Relaxed crystal structures

RbLiCeO3 (Cmcm), relaxed in r2SCAN:
{"group": "Cmcm", "cell": {"a": 3.562, "b": 12.253, "c": 8.998}, "sites": [["Rb", "4c", 0, 0.2654, 0.25], ["Li", "4c", 0, 0.5416, 0.25], ["Ce", "4a", 0, 0, 0], ["O", "4c", 0, 0.9645, 0.25], ["O", "8f", 0, 0.3946, 0.5568]]}

RbLiO2 (P21/m), relaxed in r2SCAN:
{"group": "P2_1/m", "cell": {"a": 7.267, "b": 3.414, "c": 5.517, "beta": 118.34}, "sites": [["Rb", "2e", 0.2942, 0.25, 0.6423], ["Li", "2e", 0.1273, 0.25, 1.0206], ["O", "2e", 0.9282, 0.25, 0.1693], ["O", "2e", 0.7196, 0.25, 0.9105]]}

RbLiO2 (C2/m), relaxed in r2SCAN:
{"group": "C2/m", "cell": {"a": 11.48, "b": 3.368, "c": 6.11, "beta": 106.66}, "sites": [["Rb", "4i", 0.0768, 0, 0.2924], ["Li", "4i", 0.1977, 0, 0.8607], ["O", "4i", 0.3488, 0, 0.2982], ["O", "4i", 0.3672, 0, 0.0617]]}

RbLiO2 (C2/m), relaxed in r2SCANh:
{"group": "C2/m", "cell": {"a": 11.455, "b": 3.36, "c": 6.092, "beta": 106.65}, "sites": [["Rb", "4i", 0.0768, 0, 0.2922], ["Li", "4i", 0.1979, 0, 0.8609], ["O", "4i", 0.3489, 0, 0.2973], ["O", "4i", 0.367, 0, 0.0622]]}

RbLi3(O2)2 (C2/m), relaxed in r2SCAN:
{"group": "C2/m", "cell": {"a": 13.157, "b": 3.17, "c": 6.534, "beta": 113.35}, "sites": [["Rb", "2c", 0, 0, 0.5], ["Li", "2a", 0, 0, 0], ["Li", "4i", 0.1819, 0, 0.9848], ["O", "4i", 0.3403, 0, 0.1837], ["O", "4i", 0.4171, 0, 0.061]]}

RbLiO2 (Pnma), relaxed in r2SCAN:
{"group": "Pnma", "cell": {"a": 6.098, "b": 3.366, "c": 11.03}, "sites": [["Rb", "4c", 0.3828, 0.25, 0.8264], ["Li", "4c", 0.8882, 0.25, 0.9478], ["O", "4c", 0.9975, 0.25, 0.1169], ["O", "4c", 0.2445, 0.25, 0.0992]]}

RbLiO2 (P21/c), relaxed in r2SCAN:
{"group": "P2_1/c", "cell": {"a": 6.547, "b": 6.599, "c": 7.032, "beta": 129.44}, "sites": [["Rb", "4e", 0.3655, 0.5176, 0.1736], ["Li", "4e", 0.0175, 0.1166, 0.8738], ["O", "4e", 0.1584, 0.1514, 0.2163], ["O", "4e", 0.897, 0.1481, 0.1664]]}
